Relaxed structures: amorphous Co62Fe15B13P10

A learned potential made each cell by melting and quenching, and DFT then relaxed it at 0 K.

A cell of the glass, with its volume free (B13Co61Fe15P10), relaxed in r2SCAN:
99
Lattice="10.1023 0 0 0 10.1023 0 0 0 10.1023" pbc="T T T"
Co 9.952 3.14 0.088
Co 6.17 6.429 0.082
Fe 9.078 0.929 0.263
Co 6.118 3.948 0.284
Co 6.596 1.155 0.402
Fe 8.538 7.437 0.456
Co 8.199 4.946 0.607
Co 4.147 0.183 0.701
Co 1.143 9.827 0.743
Fe 3.903 2.825 0.812
Co 6.143 8.797 0.863
P 7.974 2.8 1.062
Fe 0.438 5.448 1.063
P 1.577 3.068 1.486
Co 2.734 5.047 1.534
Fe 4.249 7.233 1.504
Co 5.08 5.119 2.034
Co 1.699 7.276 1.955
P 2.833 9.108 1.963
Fe 8.261 9.373 1.971
B 5.899 0.548 2.202
Co 0.041 1.411 2.233
Co 6.999 6.664 2.214
Co 5.999 2.818 2.3
Co 2.477 1.2 2.402
B 8.777 5.595 2.371
B 4.427 1.594 2.51
B 7.17 4.632 2.642
Co 9.189 3.696 2.721
Fe 7.827 1.43 2.883
Fe 0.562 9.253 2.922
Co 9.394 7.302 2.969
Co 3.73 3.388 3.266
Co 4.335 9.906 3.291
Co 0.834 5.4 3.474
Co 1.318 2.974 3.635
Fe 3.303 5.838 3.712
Co 6.504 9.636 3.917
B 0.941 7.382 4.016
P 7.586 7.838 3.952
Co 2.675 8.359 4.076
Co 5.611 4.536 4.224
Fe 5.441 7.149 4.204
Co 7.928 5.604 4.299
Co 1.264 0.499 4.545
Fe 5.546 1.832 4.482
Co 9.542 1.865 4.601
Co 7.55 3.307 4.566
Fe 9.021 9.34 4.79
Co 3.222 1.697 4.882
P 7.613 1.017 5.127
Co 9.897 4.148 5.256
B 4.267 3.428 5.426
Co 2.343 4.124 5.371
B 3.745 7.365 5.384
Co 1.885 6.433 5.543
Co 9.697 6.618 5.584
Co 4.33 9.432 5.579
B 6.369 5.56 5.784
Co 1.112 8.71 5.877
P 1.308 2.234 5.954
Co 4.29 5.552 6.089
Co 7.455 7.311 6.106
Co 6.584 9.695 6.466
Co 8.285 2.429 6.649
Co 5.964 3.592 6.555
Co 4.75 1.349 6.72
Co 10.047 0.656 6.842
Fe 8.234 4.892 6.767
Co 2.478 0.29 6.866
Co 5.302 7.721 6.886
P 9.065 8.613 7.005
Co 2.975 7.699 7.213
Co 2.914 2.82 7.438
B 6.499 1.855 7.632
Fe 0.317 3.399 7.597
Fe 2.16 5.198 7.587
Co 0.697 7.252 7.742
B 4.315 4.351 7.759
Co 6.014 5.648 7.864
B 4.036 6.192 8.073
Co 7.856 0.548 8.269
B 9.4 1.81 8.45
Co 7.203 8.185 8.492
Co 5.49 10.073 8.618
Co 5.071 2.711 8.732
Co 7.799 3.078 8.85
Co 10 5.331 8.81
P 7.905 6.024 8.795
P 3.521 1.134 8.869
Co 1.241 1.367 8.896
Co 2.391 9.196 8.919
Co 9.687 9.214 8.995
Co 4.588 7.884 9.225
Co 2.003 3.904 9.538
Co 2.45 6.56 9.558
Co 4.241 5.009 9.697
B 7.749 9.474 9.931
P 0.722 7.718 10.054

A cell of the glass, with its volume free (B13Co63Fe15P10), relaxed in r2SCAN:
101
Lattice="10.1439 0 0 0 10.1439 0 0 0 10.1439" pbc="T T T"
Co 4.5 2.379 0.075
Co 1.85 2.923 0.133
Co 9.203 6.947 0.132
B 1.18 7.426 0.15
B 1.502 0.563 0.187
P 2.82 4.91 0.248
Co 0.571 5.06 0.164
Co 5.104 8.676 0.231
Co 7.831 4.691 0.331
Co 7.74 9.219 0.384
Co 9.466 2.9 0.611
Co 5.125 4.898 0.657
Co 6.918 6.871 0.688
Co 3.219 7.186 0.783
B 7.831 1.172 0.936
Co 3.372 0.282 1.037
Co 5.9 0.599 1.16
Co 9.638 0.561 1.295
Co 1.419 9.06 1.545
B 6.438 8.626 1.845
Co 1.41 1.532 2.029
Fe 5.959 3.011 2.009
Fe 3.281 3.143 1.975
Co 0.964 6.682 1.986
Fe 9.253 8.228 2.108
Co 9.102 5.467 2.184
Co 5.112 6.948 2.206
Co 2.987 5.467 2.348
Co 6.874 5.184 2.485
Fe 8.276 2.596 2.621
Co 0.71 3.879 2.612
P 4.311 1.252 2.701
Co 7.697 10.085 2.688
Co 4.808 9.205 2.973
B 0.227 9.861 3.044
P 4.837 4.819 3.168
Co 7.359 7.459 3.299
Fe 2.445 10.087 3.524
Co 6.157 1.303 3.766
Fe 3.317 7.441 3.849
P 2.051 2.584 3.928
P 1.388 5.663 3.913
Co 1.054 8.161 3.894
Co 9.943 1.415 3.957
Co 4.253 2.946 4.183
B 7.774 5.616 4.318
Co 9.556 6.604 4.279
Co 6.637 3.79 4.358
Co 9.125 4.07 4.357
Co 8.897 9.214 4.516
Co 5.714 6.268 4.68
Fe 6.569 9.181 4.742
Co 3.428 5.228 4.795
B 0.632 9.845 4.953
Co 7.947 1.801 5.135
Fe 4.153 0.673 5.231
Co 1.28 4.01 5.398
Co 1.584 1.278 5.543
P 4.599 8.631 5.47
P 5.736 2.266 5.762
Co 7.864 7.104 5.836
Co 2.438 9.014 5.762
Co 1.633 6.562 5.981
Fe 10.069 8.156 6.278
Co 5.063 4.277 6.361
Co 7.667 4.399 6.39
Fe 9.71 2.836 6.513
Co 9.598 0.463 6.623
Co 3.161 2.766 6.558
Co 9.712 5.468 6.649
Co 3.992 6.91 6.636
P 7.556 9.913 6.627
B 2.948 0.78 6.916
P 2.866 4.912 6.882
P 6.126 6.043 6.936
Co 6.136 8.208 7.195
B 1.473 1.9 7.384
Fe 7.354 2.09 7.449
B 2.313 7.939 7.477
Co 4.061 9.42 7.705
Co 1.322 9.791 7.71
Fe 4.946 1.832 7.871
Co 1.162 3.924 8.051
Co 8.451 8.627 8.145
Co 7.834 6.292 8.322
Co 0.475 7.27 8.348
Co 8.843 3.711 8.565
Fe 6.212 4.315 8.629
Co 2.523 6.252 8.63
Co 3.792 4.004 8.674
B 9.708 5.481 8.687
Co 6.323 10.116 8.69
Co 2.813 1.2 8.88
Co 0.383 1.602 8.961
Fe 4.996 6.68 9.049
Co 8.469 0.895 9.105
B 6.723 8.046 9.15
B 4.554 0.355 9.542
Co 2.527 8.788 9.459
Fe 10.116 9.216 9.688
Co 6.877 2.517 9.943

A cell of the glass, with its volume free (B13Co61Fe15P10), relaxed in r2SCAN:
99
Lattice="10.0705 0 0 0 10.0705 0 0 0 10.0705" pbc="T T T"
Co 0.071 0.254 0.012
B 8.829 1.768 0.028
P 4.501 4.692 0.015
Fe 9.114 4.879 0.026
Fe 0.603 2.829 0.098
Co 6.785 4.839 0.063
Co 2.933 6.375 0.304
Co 0.1 7.121 0.32
Co 6.054 8.753 0.271
P 8.462 8.722 0.382
Fe 1.818 8.827 0.442
Co 4.659 2.35 0.543
B 5.949 0.732 0.726
Co 2.738 3.767 0.89
P 4.115 8.021 0.954
Co 7.206 2.483 1.057
Co 4.037 0.073 1.257
Co 5.413 6.335 1.324
Co 0.991 5.151 1.453
Co 7.675 7.099 1.694
Co 9.384 1.53 1.935
Co 7.421 9.912 1.926
B 9.531 3.816 1.966
Co 1.635 0.572 2.098
Co 9.806 8.983 2.143
Co 5.324 3.989 2.186
Fe 7.697 4.749 2.256
Co 3.394 2.255 2.508
Co 5.596 1.439 2.635
P 0.803 7.083 2.564
Co 2.697 8.277 2.605
Co 1.177 3.049 2.667
Co 3.354 5.332 2.751
Fe 5.302 8.733 2.881
B 7.603 1.552 2.952
B 3.413 0.16 3.194
B 6.759 3.071 3.216
Co 5.907 6.313 3.545
B 0.455 1.37 3.584
Co 0.004 5.146 3.596
B 6.635 0.109 3.797
Co 8.828 2.999 3.769
Co 7.42 8.253 3.863
P 3.956 7.183 4.04
Fe 8.771 0.205 4.062
P 8.116 6.119 4.057
Co 0.975 9.455 4.162
Co 2.4 1.429 4.414
Co 4.639 3.135 4.398
Fe 2.427 4.024 4.482
Co 1.916 6.646 4.518
Co 9.648 7.622 4.46
Co 4.807 0.484 4.702
Co 6.81 4.453 4.678
Co 6.784 1.9 4.897
Co 3.079 9.014 4.989
P 0.317 3.766 5.339
Co 4.285 5.507 5.384
Co 0.067 1.653 5.51
Co 5.415 7.898 5.517
Co 6.882 9.699 5.773
Co 9.321 5.572 5.938
P 1.685 0.274 6.15
B 8.331 1.051 6.079
Co 9.555 9.449 6.218
Fe 8.234 3.176 6.344
B 3.58 3.846 6.361
Co 0.878 7.582 6.495
Fe 7.984 7.558 6.51
Fe 4.469 1.893 6.601
Co 2.054 2.563 6.571
Co 5.683 3.904 6.615
Fe 1.767 5.201 6.679
Co 3.266 7.379 6.827
Co 4.331 9.639 6.899
P 5.8 6.314 6.958
Co 6.76 1.545 7.37
B 7.938 9.86 7.465
Fe 7.681 5.125 7.704
Co 0.13 3.591 7.76
B 2.972 0.99 7.908
Fe 3.819 5.316 7.939
Co 6.233 8.752 7.932
Fe 9.447 1.223 7.99
Co 9.758 6.241 8.122
Co 1.505 9.603 8.133
B 1.35 1.773 8.374
Co 9.281 8.655 8.418
Fe 3.146 3.105 8.587
P 1.756 7.263 8.587
Co 5.704 3.164 8.741
Co 4.945 0.776 8.912
Co 8.053 3.044 8.854
Co 5.201 6.835 9.03
Co 3.703 8.748 8.996
Co 1.443 5.014 9.139
Co 7.653 6.956 9.262
Co 7.508 0.446 9.439
Co 2.485 1.156 9.928

A cell of the glass, with its volume free (B13Co63Fe15P10), relaxed in r2SCAN:
101
Lattice="10.1589 0 0 0 10.1589 0 0 0 10.1589" pbc="T T T"
Co 7.574 1.551 0.172
B 0.876 2.762 0.199
Co 7.837 5.773 0.242
Fe 6.768 9.241 0.389
Co 0.642 0.764 0.478
B 9.789 6.224 0.676
Co 3.51 4.275 0.759
Fe 0.317 8.434 0.777
P 4 6.347 1.102
Fe 2.532 10.017 1.326
Co 9.448 2.507 1.446
Co 7.012 3.657 1.382
Fe 1.235 4.491 1.512
Co 6.06 7.11 1.485
B 5.012 3.277 1.684
Co 8.424 7.475 1.682
Co 2.563 7.778 1.676
Co 6.2 0.911 1.901
Co 3.983 1.6 1.949
Co 4.699 9.184 1.918
Co 8.69 0.002 2.106
Co 9.103 4.905 2.221
Co 1.59 2.01 2.326
B 7.212 5.671 2.276
Co 5.224 5.013 2.527
Co 0.587 6.736 2.493
P 7.833 2.189 2.833
Co 2.863 5.507 2.913
Co 6.854 8.87 2.946
Co 0.822 9.701 2.944
B 9.551 8.337 3.004
P 0.324 3.493 3.34
Co 4.417 7.309 3.308
Co 3.295 3.347 3.4
Co 5.62 2.616 3.507
B 2.177 7.143 3.642
Co 9.752 1.412 3.844
Co 7.249 4.292 3.764
Co 2.882 8.999 3.926
P 2.597 0.993 4.035
Fe 8.756 6.508 3.99
Fe 4.957 0.323 4.081
Co 6.438 6.565 4.1
Co 7.388 0.988 4.612
Co 8.98 9.303 4.632
Fe 1.304 5.093 4.844
Co 4.691 4.76 4.907
Fe 0.652 7.707 4.951
Co 1.469 2.595 5.099
Co 9.194 3.744 5.076
Co 6.467 8.887 5.162
Co 3.105 6.525 5.34
P 4.426 8.33 5.339
Co 1.105 10.153 5.468
Fe 3.942 2.424 5.588
P 6.196 2.915 5.57
Co 7.176 4.959 5.946
Co 3.493 0.027 6.13
Co 7.821 7.336 6.07
Co 9.595 5.883 6.19
Fe 9.531 1.238 6.282
B 7.831 9.772 6.285
Co 5.457 6.598 6.357
Co 6.035 0.786 6.621
Co 2.853 4.167 6.8
Co 7.855 2.706 6.928
Co 9.619 8.457 6.935
P 1.782 8.721 6.955
Co 0.313 3.71 7.096
Fe 1.574 6.322 7.295
B 8.579 4.489 7.421
Co 1.724 1.763 7.484
Fe 3.755 7.883 7.531
Co 5.388 4.043 7.581
Fe 6.547 8.523 7.802
Co 4.023 1.835 7.969
P 4.69 9.835 7.993
Co 8.074 0.299 8.106
Co 7.262 6.022 8.052
P 6.513 1.865 8.436
B 5.37 6.715 8.368
Fe 0.509 9.959 8.403
Co 9.669 5.978 8.541
Co 3.573 5.74 8.644
B 0.468 7.737 8.8
Co 9.651 2.201 8.868
B 3.689 3.669 8.907
Co 1.646 4.123 8.98
Co 7.498 3.777 9.13
Co 8.572 8.005 9.228
B 2.309 0.49 9.265
Co 2.275 8.599 9.377
B 6.625 7.251 9.631
Co 4.631 7.993 9.831
Fe 5.606 5.14 9.906
Co 4.291 0.292 10.025
Co 5.231 2.654 9.977
Co 9.653 4.273 10.029
P 8.939 10.033 10.035
Co 2.711 2.177 10.087
Co 1.518 6.287 10.066
